Relaxed crystal structures

Zr7GeMo16O64 (C2/m), relaxed in rev-vdW-DF2:
{"group": "C2/m", "cell": {"a": 22.997, "b": 11.797, "c": 11.803, "beta": 119.04}, "sites": [["Zr", "2a", 0, 0, 0], ["Zr", "4i", 0.2422, 0, 0.4909], ["Zr", "8j", 0.1229, 0.2526, 0.7495], ["Ge", "2b", 0, 0.5, 0], ["Mo", "4i", 0.0861, 0, 0.5161], ["Mo", "4i", 0.1594, 0, 0.9818], ["Mo", "4i", 0.3504, 0, 0.0148], ["Mo", "4i", 0.4055, 0, 0.4844], ["Mo", "8j", 0.0331, 0.26, 0.2228], ["Mo", "8j", 0.2175, 0.2531, 0.2665], ["O", "4i", 0.0075, 0, 0.3851], ["O", "4i", 0.0975, 0, 0.0328], ["O", "4i", 0.1433, 0, 0.4537], ["O", "4i", 0.2361, 0, 0.117], ["O", "4i", 0.2726, 0, 0.882], ["O", "4i", 0.3401, 0, 0.5256], ["O", "4i", 0.4101, 0, 0.9567], ["O", "4i", 0.4805, 0, 0.6241], ["O", "8j", 0.0165, 0.385, 0.1244], ["O", "8j", 0.0248, 0.129, 0.1376], ["O", "8j", 0.0253, 0.2524, 0.7176], ["O", "8j", 0.101, 0.1276, 0.6099], ["O", "8j", 0.1006, 0.3752, 0.6081], ["O", "8j", 0.1108, 0.2666, 0.3554], ["O", "8j", 0.1407, 0.2642, 0.1314], ["O", "8j", 0.1411, 0.3766, 0.8894], ["O", "8j", 0.1492, 0.1261, 0.8885], ["O", "8j", 0.221, 0.125, 0.3519], ["O", "8j", 0.2214, 0.2556, 0.7859], ["O", "8j", 0.2353, 0.3754, 0.3691]]}

Zr8Mo15O60(SeO4) (Cm), relaxed in rev-vdW-DF2:
{"group": "Cm", "cell": {"a": 22.874, "b": 11.888, "c": 11.827, "beta": 119.68}, "sites": [["Zr", "2a", 0, 0, 0], ["Zr", "2a", 0.2471, 0, 0.4995], ["Zr", "2a", 0.4964, 0, 0.0006], ["Zr", "2a", 0.7465, 0, 0.5016], ["Zr", "4b", 0.1218, 0.2469, 0.7525], ["Zr", "4b", 0.3709, 0.2502, 0.2474], ["Mo", "2a", 0.0877, 0, 0.5165], ["Mo", "2a", 0.3349, 0, 0.0144], ["Mo", "2a", 0.4062, 0, 0.4813], ["Mo", "2a", 0.5885, 0, 0.5239], ["Mo", "2a", 0.656, 0, 0.9827], ["Mo", "2a", 0.84, 0, 0.0154], ["Mo", "2a", 0.9046, 0, 0.4812], ["Mo", "4b", 0.0316, 0.2492, 0.2329], ["Mo", "4b", 0.2125, 0.2506, 0.2673], ["Mo", "4b", 0.2802, 0.2491, 0.7339], ["Mo", "4b", 0.4623, 0.2494, 0.7667], ["Se", "2a", 0.1542, 0, 0.978], ["O", "2a", 0.0089, 0, 0.3823], ["O", "2a", 0.1008, 0, 0.0369], ["O", "2a", 0.1473, 0, 0.4597], ["O", "2a", 0.2315, 0, 0.097], ["O", "2a", 0.2592, 0, 0.8732], ["O", "2a", 0.3471, 0, 0.5393], ["O", "2a", 0.398, 0, 0.9663], ["O", "2a", 0.4853, 0, 0.615], ["O", "2a", 0.5094, 0, 0.3906], ["O", "2a", 0.5961, 0, 0.0385], ["O", "2a", 0.6466, 0, 0.4639], ["O", "2a", 0.7345, 0, 0.1173], ["O", "2a", 0.7611, 0, 0.8813], ["O", "2a", 0.846, 0, 0.541], ["O", "2a", 0.9006, 0, 0.9606], ["O", "2a", 0.984, 0, 0.6134], ["O", "4b", 0.0195, 0.3753, 0.1398], ["O", "4b", 0.0211, 0.1232, 0.1401], ["O", "4b", 0.0216, 0.252, 0.7091], ["O", "4b", 0.1002, 0.1261, 0.6101], ["O", "4b", 0.102, 0.373, 0.6174], ["O", "4b", 0.1098, 0.2501, 0.3687], ["O", "4b", 0.1331, 0.2517, 0.135], ["O", "4b", 0.1357, 0.1147, 0.8834], ["O", "4b", 0.1443, 0.3726, 0.891], ["O", "4b", 0.2216, 0.2462, 0.7937], ["O", "4b", 0.2252, 0.3756, 0.3628], ["O", "4b", 0.2256, 0.1241, 0.3604], ["O", "4b", 0.2667, 0.3753, 0.6403], ["O", "4b", 0.2682, 0.1246, 0.6384], ["O", "4b", 0.2712, 0.252, 0.2084], ["O", "4b", 0.3467, 0.1268, 0.107], ["O", "4b", 0.3511, 0.3749, 0.1092], ["O", "4b", 0.3597, 0.2501, 0.866], ["O", "4b", 0.3833, 0.2512, 0.6332], ["O", "4b", 0.3918, 0.3745, 0.3869], ["O", "4b", 0.3928, 0.1257, 0.3868], ["O", "4b", 0.4707, 0.2506, 0.2864], ["O", "4b", 0.4741, 0.1237, 0.8603], ["O", "4b", 0.4765, 0.3753, 0.8614]]}

Zr8Mo15TeO64 (Cm), relaxed in rev-vdW-DF2:
{"group": "Cm", "cell": {"a": 21.837, "b": 12.044, "c": 11.723, "beta": 120.16}, "sites": [["Zr", "2a", 0, 0, 0], ["Zr", "2a", 0.2392, 0, 0.4937], ["Zr", "2a", 0.4839, 0, 0.9917], ["Zr", "2a", 0.7391, 0, 0.4956], ["Zr", "4b", 0.1119, 0.2511, 0.7413], ["Zr", "4b", 0.3666, 0.2535, 0.2496], ["Mo", "2a", 0.0749, 0, 0.5109], ["Mo", "2a", 0.3227, 0, 0.0213], ["Mo", "2a", 0.4038, 0, 0.4769], ["Mo", "2a", 0.575, 0, 0.5101], ["Mo", "2a", 0.6491, 0, 0.975], ["Mo", "2a", 0.832, 0, 0.015], ["Mo", "2a", 0.9038, 0, 0.4823], ["Mo", "4b", 0.0294, 0.2503, 0.2271], ["Mo", "4b", 0.2019, 0.2512, 0.2634], ["Mo", "4b", 0.2766, 0.25, 0.7258], ["Mo", "4b", 0.4487, 0.2501, 0.7621], ["Te", "2a", 0.1625, 0, 0.972], ["O", "2a", 0.1037, 0, 0.0466], ["O", "2a", 0.1317, 0, 0.4416], ["O", "2a", 0.232, 0, 0.8871], ["O", "2a", 0.2502, 0, 0.1213], ["O", "2a", 0.3463, 0, 0.5446], ["O", "2a", 0.375, 0, 0.9431], ["O", "2a", 0.4889, 0, 0.6102], ["O", "2a", 0.4898, 0, 0.3775], ["O", "2a", 0.5899, 0, 0.0393], ["O", "2a", 0.6314, 0, 0.4402], ["O", "2a", 0.7333, 0, 0.109], ["O", "2a", 0.748, 0, 0.8802], ["O", "2a", 0.8472, 0, 0.5515], ["O", "2a", 0.8913, 0, 0.9525], ["O", "2a", 0.9892, 0, 0.3797], ["O", "2a", 0.9888, 0, 0.6147], ["O", "4b", 0.0049, 0.2531, 0.6914], ["O", "4b", 0.0047, 0.3762, 0.1298], ["O", "4b", 0.0135, 0.122, 0.1383], ["O", "4b", 0.0945, 0.127, 0.6039], ["O", "4b", 0.0951, 0.3724, 0.6027], ["O", "4b", 0.1145, 0.2554, 0.3599], ["O", "4b", 0.1169, 0.2548, 0.1301], ["O", "4b", 0.1267, 0.1307, 0.8784], ["O", "4b", 0.1323, 0.3746, 0.8801], ["O", "4b", 0.2192, 0.2473, 0.7937], ["O", "4b", 0.2204, 0.1238, 0.356], ["O", "4b", 0.2234, 0.3777, 0.358], ["O", "4b", 0.2552, 0.3772, 0.6322], ["O", "4b", 0.2581, 0.1221, 0.6338], ["O", "4b", 0.2592, 0.2498, 0.1949], ["O", "4b", 0.3478, 0.3735, 0.1094], ["O", "4b", 0.3505, 0.1259, 0.1135], ["O", "4b", 0.3613, 0.2523, 0.8602], ["O", "4b", 0.3633, 0.2546, 0.6299], ["O", "4b", 0.3838, 0.3725, 0.3891], ["O", "4b", 0.3845, 0.1279, 0.3853], ["O", "4b", 0.4655, 0.1217, 0.852], ["O", "4b", 0.4731, 0.253, 0.2976], ["O", "4b", 0.4725, 0.3756, 0.8586]]}

Zr7TiMo16O64 (C2/m), relaxed in rev-vdW-DF2:
{"group": "C2/m", "cell": {"a": 23.395, "b": 11.792, "c": 11.839, "beta": 118.98}, "sites": [["Zr", "2a", 0, 0, 0], ["Zr", "4i", 0.2435, 0, 0.4906], ["Zr", "8j", 0.1239, 0.252, 0.75], ["Ti", "2b", 0, 0.5, 0], ["Mo", "4i", 0.0886, 0, 0.517], ["Mo", "4i", 0.158, 0, 0.9812], ["Mo", "4i", 0.3468, 0, 0.0158], ["Mo", "4i", 0.4052, 0, 0.4828], ["Mo", "8j", 0.0325, 0.2569, 0.2255], ["Mo", "8j", 0.2179, 0.2535, 0.2676], ["O", "4i", 0.0127, 0, 0.3832], ["O", "4i", 0.0944, 0, 0.0248], ["O", "4i", 0.1483, 0, 0.4631], ["O", "4i", 0.232, 0, 0.1192], ["O", "4i", 0.2731, 0, 0.8767], ["O", "4i", 0.3382, 0, 0.5165], ["O", "4i", 0.4114, 0, 0.9746], ["O", "4i", 0.4772, 0, 0.6252], ["O", "8j", 0.0227, 0.3814, 0.13], ["O", "8j", 0.0265, 0.1281, 0.1386], ["O", "8j", 0.0296, 0.2528, 0.7269], ["O", "8j", 0.0993, 0.1264, 0.6102], ["O", "8j", 0.0985, 0.3756, 0.6083], ["O", "8j", 0.107, 0.2613, 0.3626], ["O", "8j", 0.1438, 0.2637, 0.13], ["O", "8j", 0.1478, 0.3762, 0.891], ["O", "8j", 0.1509, 0.1255, 0.8893], ["O", "8j", 0.2194, 0.1255, 0.3513], ["O", "8j", 0.2189, 0.2534, 0.7769], ["O", "8j", 0.2313, 0.375, 0.369]]}

Zr7Mo16SiO64 (C2/m), relaxed in rev-vdW-DF2:
{"group": "C2/m", "cell": {"a": 23.221, "b": 11.69, "c": 11.787, "beta": 118.52}, "sites": [["Zr", "2a", 0, 0, 0], ["Zr", "4i", 0.2379, 0, 0.4835], ["Zr", "8j", 0.1223, 0.2546, 0.7497], ["Mo", "4i", 0.0844, 0, 0.5157], ["Mo", "4i", 0.1588, 0, 0.9806], ["Mo", "4i", 0.3522, 0, 0.0123], ["Mo", "4i", 0.4037, 0, 0.4856], ["Mo", "8j", 0.0328, 0.2655, 0.2184], ["Mo", "8j", 0.2183, 0.256, 0.2667], ["Si", "2b", 0, 0.5, 0], ["O", "4i", 0.0073, 0, 0.3848], ["O", "4i", 0.0946, 0, 0.0246], ["O", "4i", 0.1417, 0, 0.4543], ["O", "4i", 0.2328, 0, 0.118], ["O", "4i", 0.2781, 0, 0.874], ["O", "4i", 0.3331, 0, 0.5098], ["O", "4i", 0.4181, 0, 0.972], ["O", "4i", 0.4739, 0, 0.6314], ["O", "8j", 0.0193, 0.3902, 0.119], ["O", "8j", 0.0274, 0.1322, 0.1368], ["O", "8j", 0.0278, 0.2566, 0.7282], ["O", "8j", 0.0971, 0.3758, 0.6048], ["O", "8j", 0.0986, 0.1285, 0.6094], ["O", "8j", 0.1079, 0.2736, 0.3534], ["O", "8j", 0.1445, 0.2746, 0.1299], ["O", "8j", 0.1439, 0.3777, 0.8923], ["O", "8j", 0.1513, 0.1265, 0.8883], ["O", "8j", 0.2148, 0.1258, 0.3439], ["O", "8j", 0.2184, 0.2576, 0.7785], ["O", "8j", 0.2372, 0.3746, 0.3758]]}

Zr7SnMo16O64 (C2/m), relaxed in rev-vdW-DF2:
{"group": "C2/m", "cell": {"a": 22.507, "b": 11.962, "c": 11.788, "beta": 120.4}, "sites": [["Zr", "2a", 0, 0, 0], ["Zr", "4i", 0.2487, 0, 0.4989], ["Zr", "8j", 0.1248, 0.2503, 0.7504], ["Sn", "2b", 0, 0.5, 0], ["Mo", "4i", 0.0884, 0, 0.5171], ["Mo", "4i", 0.1612, 0, 0.9838], ["Mo", "4i", 0.3426, 0, 0.0163], ["Mo", "4i", 0.4097, 0, 0.4828], ["Mo", "8j", 0.0352, 0.252, 0.2306], ["Mo", "8j", 0.2144, 0.2503, 0.2666], ["O", "4i", 0.0062, 0, 0.3841], ["O", "4i", 0.1027, 0, 0.045], ["O", "4i", 0.1456, 0, 0.4528], ["O", "4i", 0.2428, 0, 0.1182], ["O", "4i", 0.2599, 0, 0.8856], ["O", "4i", 0.3515, 0, 0.5445], ["O", "4i", 0.3978, 0, 0.9467], ["O", "4i", 0.4916, 0, 0.6165], ["O", "8j", 0.0173, 0.3782, 0.1358], ["O", "8j", 0.0207, 0.1244, 0.139], ["O", "8j", 0.022, 0.2496, 0.705], ["O", "8j", 0.1048, 0.1265, 0.6114], ["O", "8j", 0.1051, 0.374, 0.6115], ["O", "8j", 0.1172, 0.2535, 0.3639], ["O", "8j", 0.1324, 0.2521, 0.1332], ["O", "8j", 0.1425, 0.3748, 0.8885], ["O", "8j", 0.1463, 0.1263, 0.8898], ["O", "8j", 0.2278, 0.2514, 0.7965], ["O", "8j", 0.2288, 0.1239, 0.36], ["O", "8j", 0.2314, 0.3762, 0.362]]}

Zr8WMo15O64 (Cm), relaxed in rev-vdW-DF2:
{"group": "Cm", "cell": {"a": 22.75, "b": 11.959, "c": 11.841, "beta": 120.17}, "sites": [["Zr", "2a", 0, 0, 0], ["Zr", "2a", 0.2489, 0, 0.4989], ["Zr", "2a", 0.4985, 0, 0.9984], ["Zr", "2a", 0.7491, 0, 0.4995], ["Zr", "4b", 0.1238, 0.2501, 0.7487], ["Zr", "4b", 0.3742, 0.2506, 0.2498], ["W", "2a", 0.3387, 0, 0.0168], ["Mo", "2a", 0.0894, 0, 0.5168], ["Mo", "2a", 0.1592, 0, 0.9808], ["Mo", "2a", 0.4086, 0, 0.4814], ["Mo", "2a", 0.5893, 0, 0.5163], ["Mo", "2a", 0.6582, 0, 0.9811], ["Mo", "2a", 0.8401, 0, 0.0171], ["Mo", "2a", 0.9088, 0, 0.4824], ["Mo", "4b", 0.0337, 0.2502, 0.2315], ["Mo", "4b", 0.2145, 0.2502, 0.267], ["Mo", "4b", 0.2835, 0.25, 0.7314], ["Mo", "4b", 0.4644, 0.2502, 0.7669], ["O", "2a", 0.0089, 0, 0.3833], ["O", "2a", 0.1011, 0, 0.0417], ["O", "2a", 0.1478, 0, 0.4568], ["O", "2a", 0.2399, 0, 0.1137], ["O", "2a", 0.2572, 0, 0.8816], ["O", "2a", 0.35, 0, 0.541], ["O", "2a", 0.3973, 0, 0.956], ["O", "2a", 0.489, 0, 0.615], ["O", "2a", 0.5089, 0, 0.3826], ["O", "2a", 0.5995, 0, 0.0405], ["O", "2a", 0.648, 0, 0.4569], ["O", "2a", 0.7385, 0, 0.1148], ["O", "2a", 0.7598, 0, 0.8833], ["O", "2a", 0.8503, 0, 0.5421], ["O", "2a", 0.899, 0, 0.9582], ["O", "2a", 0.9892, 0, 0.6159], ["O", "4b", 0.0194, 0.3758, 0.1371], ["O", "4b", 0.0206, 0.1242, 0.1385], ["O", "4b", 0.0227, 0.2502, 0.7066], ["O", "4b", 0.103, 0.1259, 0.6102], ["O", "4b", 0.103, 0.3743, 0.61], ["O", "4b", 0.1141, 0.2511, 0.365], ["O", "4b", 0.1341, 0.2507, 0.1334], ["O", "4b", 0.1444, 0.1261, 0.8872], ["O", "4b", 0.1447, 0.3744, 0.8873], ["O", "4b", 0.2248, 0.2502, 0.7908], ["O", "4b", 0.228, 0.1242, 0.3602], ["O", "4b", 0.2285, 0.3758, 0.361], ["O", "4b", 0.2697, 0.1244, 0.6374], ["O", "4b", 0.2698, 0.3759, 0.638], ["O", "4b", 0.2731, 0.2502, 0.2074], ["O", "4b", 0.3529, 0.1267, 0.1107], ["O", "4b", 0.3535, 0.3745, 0.111], ["O", "4b", 0.3638, 0.2499, 0.8652], ["O", "4b", 0.384, 0.2509, 0.6336], ["O", "4b", 0.3949, 0.1258, 0.3878], ["O", "4b", 0.395, 0.3743, 0.3886], ["O", "4b", 0.4752, 0.2502, 0.2912], ["O", "4b", 0.4779, 0.1242, 0.86], ["O", "4b", 0.4788, 0.3757, 0.8613]]}

HfZr7Mo16O64 (C2/m), relaxed in rev-vdW-DF2:
{"group": "C2/m", "cell": {"a": 22.842, "b": 11.936, "c": 11.843, "beta": 120}, "sites": [["Hf", "2a", 0, 0, 0], ["Zr", "2b", 0, 0.5, 0], ["Zr", "4i", 0.2504, 0, 0.5004], ["Zr", "8j", 0.1249, 0.2499, 0.75], ["Mo", "4i", 0.091, 0, 0.5176], ["Mo", "4i", 0.1587, 0, 0.9825], ["Mo", "4i", 0.3408, 0, 0.0177], ["Mo", "4i", 0.4095, 0, 0.4824], ["Mo", "8j", 0.0342, 0.2493, 0.2316], ["Mo", "8j", 0.2159, 0.2499, 0.2676], ["O", "4i", 0.0113, 0, 0.3838], ["O", "4i", 0.0996, 0, 0.0408], ["O", "4i", 0.15, 0, 0.4594], ["O", "4i", 0.2383, 0, 0.1162], ["O", "4i", 0.2611, 0, 0.8841], ["O", "4i", 0.3507, 0, 0.5413], ["O", "4i", 0.3997, 0, 0.9592], ["O", "4i", 0.4892, 0, 0.6159], ["O", "8j", 0.021, 0.1237, 0.1377], ["O", "8j", 0.0212, 0.3754, 0.1385], ["O", "8j", 0.0246, 0.2496, 0.7096], ["O", "8j", 0.1039, 0.1256, 0.6113], ["O", "8j", 0.1038, 0.3742, 0.6113], ["O", "8j", 0.1139, 0.2492, 0.3653], ["O", "8j", 0.1362, 0.2495, 0.1339], ["O", "8j", 0.1458, 0.1256, 0.8887], ["O", "8j", 0.1461, 0.3743, 0.8886], ["O", "8j", 0.2252, 0.2497, 0.7909], ["O", "8j", 0.2293, 0.1243, 0.3617], ["O", "8j", 0.2287, 0.3757, 0.361]]}

Zr8Mo15O60(SO4) (Cm), relaxed in rev-vdW-DF2:
{"group": "Cm", "cell": {"a": 23.682, "b": 11.726, "c": 11.791, "beta": 118.92}, "sites": [["Zr", "2a", 0, 0, 0], ["Zr", "2a", 0.2413, 0, 0.4917], ["Zr", "2a", 0.4943, 0, 0.0023], ["Zr", "2a", 0.7415, 0, 0.4987], ["Zr", "4b", 0.1211, 0.2438, 0.7597], ["Zr", "4b", 0.3668, 0.2512, 0.2438], ["Mo", "2a", 0.0855, 0, 0.5193], ["Mo", "2a", 0.3342, 0, 0.0145], ["Mo", "2a", 0.4005, 0, 0.4754], ["Mo", "2a", 0.588, 0, 0.5309], ["Mo", "2a", 0.6533, 0, 0.9847], ["Mo", "2a", 0.8399, 0, 0.0138], ["Mo", "2a", 0.8989, 0, 0.4789], ["Mo", "4b", 0.0274, 0.2477, 0.2313], ["Mo", "4b", 0.2088, 0.2514, 0.2622], ["Mo", "4b", 0.2755, 0.2467, 0.7306], ["Mo", "4b", 0.4611, 0.2483, 0.7689], ["S", "2a", 0.1451, 0, 0.9681], ["O", "2a", 0.0149, 0, 0.375], ["O", "2a", 0.0863, 0, 0.9865], ["O", "2a", 0.1523, 0, 0.4873], ["O", "2a", 0.2041, 0, 0.0903], ["O", "2a", 0.2677, 0, 0.8638], ["O", "2a", 0.3314, 0, 0.5004], ["O", "2a", 0.4056, 0, 0.9976], ["O", "2a", 0.4696, 0, 0.6222], ["O", "2a", 0.5149, 0, 0.3923], ["O", "2a", 0.5826, 0, 0.0041], ["O", "2a", 0.6504, 0, 0.4862], ["O", "2a", 0.7207, 0, 0.134], ["O", "2a", 0.7719, 0, 0.8653], ["O", "2a", 0.8328, 0, 0.5137], ["O", "2a", 0.9113, 0, 0.9961], ["O", "2a", 0.9703, 0, 0.6212], ["O", "4b", 0.0265, 0.3747, 0.1455], ["O", "4b", 0.0301, 0.2548, 0.7437], ["O", "4b", 0.0306, 0.1248, 0.1429], ["O", "4b", 0.0887, 0.1253, 0.61], ["O", "4b", 0.0949, 0.2491, 0.3805], ["O", "4b", 0.0946, 0.3739, 0.6237], ["O", "4b", 0.1383, 0.258, 0.1187], ["O", "4b", 0.1402, 0.1036, 0.888], ["O", "4b", 0.1542, 0.3729, 0.8997], ["O", "4b", 0.2094, 0.1247, 0.3486], ["O", "4b", 0.2113, 0.2401, 0.7712], ["O", "4b", 0.2131, 0.3734, 0.3583], ["O", "4b", 0.2692, 0.3732, 0.6397], ["O", "4b", 0.2723, 0.1257, 0.6344], ["O", "4b", 0.2764, 0.2505, 0.2323], ["O", "4b", 0.3341, 0.1253, 0.1019], ["O", "4b", 0.3377, 0.3763, 0.101], ["O", "4b", 0.3481, 0.2479, 0.8705], ["O", "4b", 0.3918, 0.25, 0.6225], ["O", "4b", 0.3955, 0.3758, 0.3866], ["O", "4b", 0.3983, 0.1252, 0.3856], ["O", "4b", 0.4567, 0.2544, 0.2508], ["O", "4b", 0.4617, 0.1248, 0.8593], ["O", "4b", 0.4644, 0.3741, 0.8586]]}
